Relaxed structures: P3221 SiO2(10-10) on Pmc21 InGaN2(010) [wurtzite (10-10)]

2 cells of SiO2(10-10) on 3 of InGaN2(010), with [0001] along [001]; the film is strained by +2.8% and +1.2% in the plane and −0.9% along its normal. The learned potential PET-MAD placed the film on the substrate, for up to three pairs of terminations. DFT then relaxed up to 6 Å on each side of the interface, with the rest of the substrate held and the rest of the film rigid, and the same atoms of each slab alone.

The interface (24 Ga, 24 In, 48 N, 60 O and 30 Si atoms), relaxed in r2SCAN+rVV10:
186
Lattice="0 5.4497 0 -10.0234 0 0 0 0 57.6" pbc="T T F"
N -10.022 3.218 7.22
N -6.681 3.218 7.22
N -3.34 3.218 7.22
In -6.683 5.247 7.446
In -3.342 5.247 7.446
In -0.001 5.247 7.446
Ga -8.351 2.714 8.059
Ga -5.01 2.714 8.059
Ga -1.669 2.714 8.059
N -8.354 0.776 8.261
N -5.013 0.776 8.261
N -1.672 0.776 8.261
N -8.353 3.503 9.912
N -5.012 3.503 9.912
N -1.671 3.503 9.912
Ga -8.353 5.433 10.084
Ga -5.011 5.433 10.084
Ga -1.67 5.433 10.084
N -6.682 0.567 10.936
N -3.341 0.567 10.936
N 0 0.567 10.936
In -6.682 2.741 10.981
In -3.341 2.741 10.981
In 0 2.741 10.981
In -6.682 5.449 13.018
In -3.341 5.449 13.018
In 0 5.449 13.018
N -6.682 3.278 13.084
N -3.341 3.278 13.084
N 0 3.278 13.084
Ga -8.353 2.717 13.992
Ga -5.012 2.717 13.992
Ga -1.671 2.717 13.992
N -8.353 0.774 14.091
N -5.012 0.774 14.091
N -1.671 0.774 14.091
N -8.353 3.499 15.769
N -5.012 3.499 15.769
N -1.671 3.499 15.769
Ga -8.353 5.442 15.868
Ga -5.012 5.442 15.868
Ga -1.671 5.442 15.868
N -6.682 0.553 16.776
N -3.341 0.553 16.776
N 0 0.553 16.776
In -6.682 2.724 16.842
In -3.341 2.724 16.842
In 0 2.724 16.842
N -6.682 3.278 18.932
N -3.341 3.278 18.932
N 0 3.278 18.932
In -6.682 5.449 18.866
In -3.341 5.449 18.866
In 0 5.449 18.866
Ga -8.353 2.717 19.841
Ga -5.012 2.717 19.841
Ga -1.671 2.717 19.841
N -8.353 0.774 19.94
N -5.012 0.774 19.94
N -1.671 0.774 19.94
N -8.353 3.499 21.617
N -5.012 3.499 21.617
N -1.671 3.499 21.617
Ga -8.353 5.442 21.716
Ga -5.012 5.442 21.716
Ga -1.671 5.442 21.716
N -6.682 0.553 22.625
N -3.341 0.553 22.625
N 0 0.553 22.625
In -6.682 2.724 22.691
In -3.341 2.724 22.691
In 0 2.724 22.691
In -9.967 0.012 24.733
In -6.746 0.003 24.734
In -3.342 0.012 24.718
N -9.978 3.298 24.739
N -6.733 3.281 24.78
N -3.346 3.283 24.776
Ga -5.046 2.701 25.625
Ga -1.614 2.732 25.619
N -5.066 0.763 25.738
N -1.623 0.798 25.712
Ga -8.388 2.754 25.736
N -8.352 0.808 25.99
N -1.565 3.535 27.346
N -5.062 3.469 27.405
N -8.418 3.542 27.515
Ga -4.945 5.402 27.522
Ga -1.732 5.448 27.494
Ga -8.373 5.448 27.77
In -3.301 2.594 28.208
N -3.342 0.534 28.255
In -6.683 2.666 28.448
N -6.489 0.485 28.723
N -0.213 0.638 28.708
In -0.07 2.823 28.701
O -2.406 3.016 29.998
O -7.844 2.679 30.13
Si -5.891 0.208 30.376
Si -0.611 0.258 30.388
O -4.655 4.574 30.371
O -9.672 4.381 30.597
Si -3.166 4.085 30.916
O -2.079 5.317 30.997
O -5.341 1.538 31.18
Si -8.206 3.835 31.162
O -0.17 1.554 31.266
O -7.106 5.006 31.251
O -3.583 3.264 32.287
Si -4.601 2.019 32.571
O -8.531 3.153 32.589
Si -9.605 1.942 32.727
O -8.888 0.595 33.22
O -3.853 0.707 33.178
O -5.69 2.535 33.67
O -0.721 2.467 33.741
O -1.875 4.781 34.336
O -6.865 4.801 34.375
Si -3.334 0.009 34.552
Si -8.325 5.429 34.596
Si -5.829 3.658 34.846
Si -0.817 3.658 34.846
O -9.387 4.326 35.08
O -4.375 4.326 35.08
O -8.237 1.201 35.645
O -3.225 1.201 35.645
O -6.356 3.016 36.23
O -1.344 3.016 36.23
Si -7.296 1.828 36.797
Si -2.285 1.828 36.797
O -6.362 0.635 37.366
O -1.35 0.635 37.366
O -8.235 2.458 37.948
O -3.223 2.458 37.948
O -9.388 4.779 38.518
O -4.376 4.779 38.518
Si -5.83 5.448 38.751
Si -0.819 5.448 38.751
Si -8.335 3.658 39.031
Si -3.323 3.658 39.031
O -6.881 4.326 39.265
O -1.87 4.326 39.265
O -5.731 1.201 39.83
O -0.719 1.201 39.83
O -8.861 3.016 40.415
O -3.85 3.016 40.415
Si -9.802 1.828 40.982
Si -4.791 1.828 40.982
O -8.868 0.635 41.551
O -3.856 0.635 41.551
O -5.729 2.458 42.133
O -0.717 2.458 42.133
O -6.882 4.779 42.703
O -1.871 4.779 42.703
Si -8.336 5.448 42.936
Si -3.325 5.448 42.936
Si -5.829 3.658 43.216
Si -0.817 3.658 43.216
O -9.387 4.326 43.45
O -4.375 4.326 43.45
O -8.237 1.201 44.015
O -3.225 1.201 44.015
O -6.355 3.011 44.601
O -1.343 3.011 44.601
Si -7.285 1.815 45.162
Si -2.273 1.815 45.162
O -6.353 0.622 45.735
O -1.341 0.622 45.735
O -8.213 2.41 46.34
O -3.202 2.41 46.34
O -9.474 4.66 46.884
O -4.462 4.66 46.884
Si -5.873 5.405 47.122
Si -0.861 5.405 47.122
Si -8.377 3.604 47.418
Si -3.366 3.604 47.418
O -6.978 4.363 47.658
O -1.966 4.363 47.658
O -5.653 1.154 48.203
O -0.642 1.154 48.203
O -8.863 2.924 48.806
O -3.851 2.924 48.806
Si -9.485 1.514 49.251
Si -4.474 1.514 49.251
O -9.007 0.634 50.377
O -3.995 0.634 50.377

The strained slab of P3221 SiO2(10-10) alone (60 O and 30 Si atoms), relaxed in r2SCAN+rVV10:
90
Lattice="0 5.4497 0 -10.0234 0 0 0 0 34.56" pbc="T T F"
O -8.133 2.266 6.949
O -3.121 2.266 6.948
O -9.854 4.475 7.28
O -4.843 4.476 7.28
Si -8.557 3.487 7.765
Si -3.546 3.487 7.765
Si -5.994 5.281 7.96
Si -0.982 5.281 7.96
O -7.424 4.694 8.051
O -2.412 4.694 8.051
O -5.725 1.119 8.818
O -0.713 1.119 8.818
O -9.048 3.142 9.326
O -4.036 3.142 9.326
Si -9.796 1.864 9.937
Si -4.784 1.864 9.936
O -8.837 0.697 10.508
O -3.825 0.697 10.508
O -5.757 2.438 11.098
O -0.746 2.438 11.098
O -6.891 4.772 11.637
O -1.88 4.772 11.637
Si -8.341 0.005 11.879
Si -3.33 0.005 11.879
Si -5.834 3.658 12.165
Si -0.823 3.658 12.165
O -9.393 4.326 12.399
O -4.381 4.326 12.399
O -8.242 1.201 12.965
O -3.231 1.201 12.965
O -6.361 3.015 13.549
O -1.349 3.015 13.549
Si -7.302 1.828 14.117
Si -2.29 1.828 14.117
O -6.367 0.635 14.685
O -1.356 0.635 14.685
O -8.241 2.458 15.268
O -3.229 2.458 15.268
O -9.394 4.779 15.838
O -4.382 4.779 15.838
Si -5.836 5.448 16.07
Si -0.824 5.448 16.07
Si -8.34 3.658 16.35
Si -3.329 3.658 16.35
O -6.887 4.326 16.584
O -1.875 4.326 16.584
O -5.737 1.201 17.15
O -0.725 1.201 17.15
O -8.867 3.015 17.734
O -3.855 3.015 17.734
Si -9.808 1.828 18.302
Si -4.796 1.828 18.302
O -8.873 0.635 18.87
O -3.862 0.635 18.87
O -5.735 2.458 19.453
O -0.723 2.458 19.453
O -6.888 4.779 20.023
O -1.876 4.779 20.023
Si -8.342 5.448 20.255
Si -3.33 5.448 20.255
Si -5.834 3.658 20.535
Si -0.823 3.658 20.535
O -9.393 4.326 20.769
O -4.381 4.326 20.769
O -8.242 1.201 21.335
O -3.231 1.201 21.335
O -6.36 3.011 21.92
O -1.349 3.011 21.92
Si -7.29 1.815 22.482
Si -2.278 1.815 22.482
O -6.358 0.622 23.054
O -1.346 0.622 23.054
O -8.219 2.409 23.659
O -3.207 2.409 23.659
O -9.479 4.66 24.203
O -4.468 4.66 24.203
Si -5.878 5.405 24.441
Si -0.867 5.405 24.441
Si -8.383 3.604 24.737
Si -3.371 3.604 24.737
O -6.984 4.363 24.977
O -1.972 4.363 24.977
O -5.659 1.154 25.523
O -0.647 1.154 25.523
O -8.868 2.924 26.125
O -3.857 2.924 26.125
Si -9.491 1.514 26.57
Si -4.479 1.514 26.57
O -9.012 0.633 27.697
O -4 0.633 27.697

The interface (24 Ga, 24 In, 48 N, 60 O and 30 Si atoms), relaxed in r2SCAN+rVV10:
186
Lattice="0 5.4497 0 -10.0234 0 0 0 0 57.6" pbc="T T F"
N -8.353 3.511 7.056
N -5.012 3.511 7.056
N -1.671 3.511 7.056
Ga -8.356 5.277 7.422
Ga -5.015 5.277 7.422
Ga -1.673 5.277 7.422
N -6.685 0.595 8.005
N -3.344 0.595 8.005
N -0.003 0.595 8.005
In -6.681 2.744 8.003
In -3.34 2.744 8.003
In 0.001 2.744 8.003
N -6.684 3.261 10.167
N -3.343 3.261 10.167
N -0.002 3.261 10.167
In -6.685 5.421 10.157
In -3.344 5.421 10.157
In -0.003 5.421 10.157
Ga -8.354 2.728 11.069
Ga -5.013 2.728 11.069
Ga -1.671 2.728 11.069
N -8.355 0.78 11.179
N -5.014 0.78 11.179
N -1.673 0.78 11.179
N -8.353 3.499 12.858
N -5.012 3.499 12.858
N -1.671 3.499 12.858
Ga -8.353 5.442 12.957
Ga -5.012 5.442 12.957
Ga -1.671 5.442 12.957
N -6.682 0.553 13.866
N -3.341 0.553 13.866
N 0 0.553 13.866
In -6.682 2.724 13.932
In -3.341 2.724 13.932
In 0 2.724 13.932
N -6.682 3.278 16.021
N -3.341 3.278 16.021
N 0 3.278 16.021
In -6.682 5.449 15.955
In -3.341 5.449 15.955
In 0 5.449 15.955
Ga -8.353 2.717 16.93
Ga -5.012 2.717 16.93
Ga -1.671 2.717 16.93
N -8.353 0.774 17.029
N -5.012 0.774 17.029
N -1.671 0.774 17.029
N -8.353 3.499 18.707
N -5.012 3.499 18.707
N -1.671 3.499 18.707
Ga -8.353 5.442 18.805
Ga -5.012 5.442 18.805
Ga -1.671 5.442 18.805
N -6.682 0.553 19.714
N -3.341 0.553 19.714
N 0 0.553 19.714
In -6.682 2.724 19.78
In -3.341 2.724 19.78
In 0 2.724 19.78
In -6.682 5.449 21.804
In -3.341 5.449 21.804
In 0 5.449 21.804
N -6.682 3.278 21.87
N -3.341 3.278 21.87
N 0 3.278 21.87
Ga -8.353 2.717 22.779
Ga -5.012 2.717 22.779
Ga -1.671 2.717 22.779
N -8.353 0.774 22.877
N -5.012 0.774 22.877
N -1.671 0.774 22.877
N -8.386 3.507 24.549
N -4.974 3.511 24.523
N -1.678 3.504 24.552
Ga -8.37 0.002 24.656
Ga -4.976 5.444 24.666
Ga -1.688 5.447 24.676
N -6.648 0.555 25.477
N -0.039 0.554 25.54
In -6.677 2.7 25.495
In -3.336 2.721 25.609
In -0.018 2.711 25.642
N -3.333 0.541 25.733
N -6.617 3.331 27.533
In -6.694 5.449 27.562
N -3.373 3.294 27.709
N -0.076 3.311 27.736
In -0.001 5.446 27.657
In -3.303 0.016 27.943
N -8.335 0.846 28.354
Ga -8.329 2.663 28.43
Ga -5.068 2.687 28.35
Ga -1.689 2.727 28.639
N -5.136 0.871 28.866
N -1.525 0.827 29.002
O -7.703 3.272 30.003
O -2.298 3.353 30.215
Si -5.494 0.513 30.568
Si -0.845 0.596 30.645
O -9.645 4.984 30.563
O -4.465 4.727 30.791
Si -8.188 4.391 31.016
O -6.977 0.055 31.051
Si -2.995 4.235 31.323
O -5.12 1.858 31.398
O -0.221 1.924 31.361
O -2.028 0.053 31.609
O -8.482 3.62 32.44
Si -9.494 2.375 32.742
O -3.326 3.384 32.654
Si -4.489 2.271 32.842
O -8.73 1.063 33.333
O -3.833 0.92 33.398
O -0.554 2.877 33.848
O -5.599 2.862 33.856
O -6.769 5.137 34.505
O -1.745 5.148 34.533
Si -8.227 0.36 34.711
Si -3.205 0.334 34.754
Si -5.711 4.01 35.004
Si -0.7 4.01 35.004
O -9.27 4.678 35.239
O -4.258 4.678 35.239
O -8.119 1.553 35.804
O -3.107 1.553 35.804
O -6.238 3.368 36.388
O -1.226 3.368 36.388
Si -7.179 2.18 36.956
Si -2.167 2.18 36.956
O -6.244 0.987 37.524
O -1.233 0.987 37.524
O -8.117 2.81 38.107
O -3.106 2.81 38.107
O -9.271 5.131 38.677
O -4.259 5.131 38.677
Si -5.713 0.351 38.909
Si -0.701 0.351 38.909
Si -8.217 4.01 39.189
Si -3.205 4.01 39.189
O -6.764 4.678 39.424
O -1.752 4.678 39.424
O -5.613 1.553 39.989
O -0.602 1.553 39.989
O -8.744 3.368 40.573
O -3.732 3.368 40.573
Si -9.685 2.18 41.141
Si -4.673 2.18 41.141
O -8.75 0.987 41.709
O -3.739 0.987 41.709
O -5.612 2.81 42.292
O -0.6 2.81 42.292
O -6.765 5.131 42.862
O -1.753 5.131 42.862
Si -8.219 0.351 43.094
Si -3.207 0.351 43.094
Si -5.711 4.01 43.374
Si -0.7 4.01 43.374
O -9.27 4.678 43.609
O -4.258 4.678 43.609
O -8.119 1.553 44.174
O -3.107 1.553 44.174
O -6.237 3.364 44.76
O -1.225 3.364 44.76
Si -7.167 2.167 45.321
Si -2.155 2.167 45.321
O -6.235 0.975 45.893
O -1.223 0.975 45.893
O -8.096 2.762 46.498
O -3.084 2.762 46.498
O -9.356 5.013 47.042
O -4.345 5.013 47.042
Si -5.755 0.308 47.28
Si -0.743 0.308 47.28
Si -8.26 3.956 47.577
Si -3.248 3.956 47.577
O -6.861 4.715 47.816
O -1.849 4.715 47.816
O -5.536 1.506 48.362
O -0.524 1.506 48.362
O -8.745 3.276 48.965
O -3.733 3.276 48.965
Si -9.368 1.866 49.41
Si -4.356 1.866 49.41
O -8.889 0.986 50.536
O -3.877 0.986 50.536

The interface (24 Ga, 24 In, 48 N, 60 O and 30 Si atoms), relaxed in r2SCAN+rVV10:
186
Lattice="0 5.4497 0 -10.0234 0 0 0 0 56" pbc="T T F"
N -10.022 3.218 6.617
N -6.681 3.218 6.617
N -3.34 3.218 6.617
In -6.683 5.247 6.843
In -3.342 5.247 6.843
In -0.001 5.247 6.843
Ga -8.351 2.714 7.456
Ga -5.01 2.714 7.456
Ga -1.669 2.714 7.456
N -8.354 0.776 7.658
N -5.013 0.776 7.658
N -1.672 0.776 7.658
N -8.353 3.503 9.309
N -5.012 3.503 9.309
N -1.671 3.503 9.309
Ga -8.353 5.433 9.481
Ga -5.011 5.433 9.481
Ga -1.67 5.433 9.481
N -6.682 0.567 10.333
N -3.341 0.567 10.333
N 0 0.567 10.333
In -6.682 2.741 10.378
In -3.341 2.741 10.378
In 0 2.741 10.378
In -6.682 5.449 12.415
In -3.341 5.449 12.415
In 0 5.449 12.415
N -6.682 3.278 12.481
N -3.341 3.278 12.481
N 0 3.278 12.481
Ga -8.353 2.717 13.39
Ga -5.012 2.717 13.39
Ga -1.671 2.717 13.39
N -8.353 0.774 13.488
N -5.012 0.774 13.488
N -1.671 0.774 13.488
N -8.353 3.499 15.166
N -5.012 3.499 15.166
N -1.671 3.499 15.166
Ga -8.353 5.442 15.265
Ga -5.012 5.442 15.265
Ga -1.671 5.442 15.265
N -6.682 0.553 16.174
N -3.341 0.553 16.174
N 0 0.553 16.174
In -6.682 2.724 16.24
In -3.341 2.724 16.24
In 0 2.724 16.24
N -6.682 3.278 18.329
N -3.341 3.278 18.329
N 0 3.278 18.329
In -6.682 5.449 18.263
In -3.341 5.449 18.263
In 0 5.449 18.263
Ga -8.353 2.717 19.238
Ga -5.012 2.717 19.238
Ga -1.671 2.717 19.238
N -8.353 0.774 19.337
N -5.012 0.774 19.337
N -1.671 0.774 19.337
N -8.353 3.499 21.015
N -5.012 3.499 21.015
N -1.671 3.499 21.015
Ga -8.353 5.442 21.113
Ga -5.012 5.442 21.113
Ga -1.671 5.442 21.113
N -6.682 0.553 22.022
N -3.341 0.553 22.022
N 0 0.553 22.022
In -6.682 2.724 22.088
In -3.341 2.724 22.088
In 0 2.724 22.088
In -6.69 0.011 24.102
In -3.317 0.007 24.129
In -0.039 0.002 24.116
N -6.652 3.291 24.157
N -3.321 3.282 24.201
N -0.023 3.287 24.15
Ga -8.352 2.729 24.997
N -8.391 0.799 25.127
N -5.001 0.783 25.14
Ga -5.002 2.724 25.096
Ga -1.649 2.727 25.11
N -1.669 0.783 25.29
N -8.345 3.558 26.703
Ga -8.292 0.036 26.913
Ga -5.126 0.031 26.927
N -5.006 3.521 26.909
N -1.617 3.515 26.89
Ga -1.688 0.001 27.073
N -6.714 0.64 27.766
In -6.752 2.718 27.839
N -3.487 0.562 27.887
In -9.918 2.843 27.95
In -3.304 2.732 27.959
N 0.001 0.661 28.053
O -8.77 4.057 29.298
O -2.729 4.024 29.508
Si -3.554 5.396 29.54
Si -9.386 0.081 29.593
O -8.423 1.309 30.153
O -3.003 1.315 30.234
O -4.957 5.006 30.348
O -0.393 5.242 30.83
O -6.44 2.885 30.973
Si -7.847 2.157 31.425
O -1.315 2.822 31.502
Si -5.308 3.939 31.541
Si -2.75 2.114 31.614
Si -0.275 3.99 31.868
O -3.981 3.103 31.959
O -8.837 3.313 31.968
O -7.627 1.12 32.648
O -2.657 0.954 32.732
O -5.851 4.674 32.882
O -0.644 4.624 33.297
Si -6.675 0.36 33.709
Si -1.616 0.358 33.8
O -5.669 1.468 34.339
O -0.678 1.557 34.327
O -7.556 5.142 34.914
O -2.544 5.142 34.914
O -8.709 2.821 35.484
O -3.697 2.821 35.484
Si -5.151 2.152 35.717
Si -0.139 2.152 35.717
Si -7.655 3.943 35.997
Si -2.643 3.943 35.997
O -6.202 3.274 36.231
O -1.19 3.274 36.231
O -5.051 0.95 36.796
O -0.04 0.95 36.796
O -8.182 4.585 37.381
O -3.17 4.585 37.381
Si -9.123 0.323 37.948
Si -4.111 0.323 37.948
O -8.188 1.516 38.517
O -3.177 1.516 38.517
O -5.05 5.142 39.099
O -0.038 5.142 39.099
O -6.203 2.821 39.669
O -1.191 2.821 39.669
Si -7.657 2.152 39.902
Si -2.645 2.152 39.902
Si -5.149 3.943 40.182
Si -0.138 3.943 40.182
O -8.708 3.274 40.416
O -3.696 3.274 40.416
O -7.557 0.95 40.981
O -2.546 0.95 40.981
O -5.676 4.585 41.566
O -0.664 4.585 41.566
Si -6.617 0.323 42.133
Si -1.605 0.323 42.133
O -5.682 1.516 42.702
O -0.671 1.516 42.702
O -7.556 5.142 43.284
O -2.544 5.142 43.284
O -8.709 2.821 43.854
O -3.697 2.821 43.854
Si -5.151 2.152 44.087
Si -0.139 2.152 44.087
Si -7.655 3.95 44.369
Si -2.643 3.95 44.369
O -6.207 3.265 44.619
O -1.195 3.265 44.619
O -5.072 0.935 45.158
O -0.06 0.935 45.158
O -8.148 4.644 45.741
O -3.137 4.644 45.741
Si -9.122 0.345 46.317
Si -4.11 0.345 46.317
O -8.381 1.603 46.973
O -3.37 1.603 46.973
O -5.061 5.032 47.416
O -0.049 5.032 47.416
O -6.764 3.185 48.215
O -1.752 3.185 48.215
Si -5.319 3.747 48.282
Si -0.308 3.747 48.282
Si -7.887 1.971 48.527
Si -2.875 1.971 48.527
O -9.186 2.968 49.007
O -4.175 2.968 49.007
O -7.446 0.786 49.384
O -2.434 0.786 49.384

The strained slab of P3221 SiO2(10-10) alone (60 O and 30 Si atoms), relaxed in r2SCAN+rVV10:
90
Lattice="0 5.4497 0 -10.0234 0 0 0 0 34.56" pbc="T T F"
O -3.029 4.378 7.298
O -7.835 4.27 7.579
Si -3.696 5.406 8.18
Si -8.616 5.356 8.281
O -8.183 1.431 8.509
O -3.183 1.44 8.507
O -9.968 5.088 9.127
O -4.966 5.111 9.137
O -6.233 2.816 9.704
O -1.239 2.823 9.677
Si -7.67 2.125 9.881
Si -2.668 2.117 9.883
Si -5.164 3.901 10.208
Si -0.159 3.885 10.207
O -3.731 3.193 10.448
O -8.755 3.172 10.463
O -7.534 0.893 10.945
O -2.524 0.9 10.954
O -5.659 4.567 11.593
O -0.657 4.561 11.586
Si -6.607 0.311 12.134
Si -1.596 0.31 12.135
O -5.688 1.516 12.704
O -0.672 1.512 12.704
O -7.556 5.144 13.287
O -2.545 5.144 13.287
O -8.71 2.823 13.857
O -3.698 2.823 13.857
Si -5.152 2.154 14.089
Si -0.14 2.154 14.089
Si -7.656 3.944 14.369
Si -2.644 3.944 14.369
O -6.203 3.276 14.603
O -1.191 3.276 14.603
O -5.052 0.952 15.168
O -0.041 0.952 15.168
O -8.183 4.587 15.753
O -3.171 4.587 15.753
Si -9.124 0.325 16.32
Si -4.112 0.325 16.32
O -8.189 1.518 16.889
O -3.178 1.518 16.889
O -5.051 5.144 17.472
O -0.039 5.144 17.472
O -6.204 2.823 18.041
O -1.192 2.823 18.041
Si -7.658 2.154 18.274
Si -2.646 2.154 18.274
Si -5.15 3.944 18.554
Si -0.139 3.944 18.554
O -8.709 3.276 18.788
O -3.697 3.276 18.788
O -7.558 0.952 19.353
O -2.547 0.952 19.353
O -5.677 4.587 19.938
O -0.666 4.587 19.938
Si -6.618 0.325 20.506
Si -1.606 0.325 20.506
O -5.683 1.518 21.074
O -0.672 1.518 21.074
O -7.556 5.144 21.657
O -2.545 5.144 21.657
O -8.71 2.823 22.227
O -3.698 2.823 22.227
Si -5.152 2.154 22.459
Si -0.14 2.154 22.459
Si -7.656 3.951 22.741
Si -2.644 3.951 22.741
O -6.208 3.267 22.991
O -1.196 3.267 22.991
O -5.073 0.937 23.531
O -0.061 0.937 23.531
O -8.149 4.646 24.113
O -3.138 4.646 24.113
Si -9.123 0.347 24.69
Si -4.111 0.347 24.69
O -8.382 1.605 25.345
O -3.371 1.605 25.345
O -5.062 5.034 25.788
O -0.05 5.034 25.788
O -6.765 3.187 26.588
O -1.753 3.187 26.588
Si -5.32 3.749 26.654
Si -0.309 3.749 26.654
Si -7.888 1.972 26.899
Si -2.876 1.972 26.899
O -9.187 2.97 27.38
O -4.176 2.97 27.38
O -7.447 0.788 27.756
O -2.435 0.788 27.756
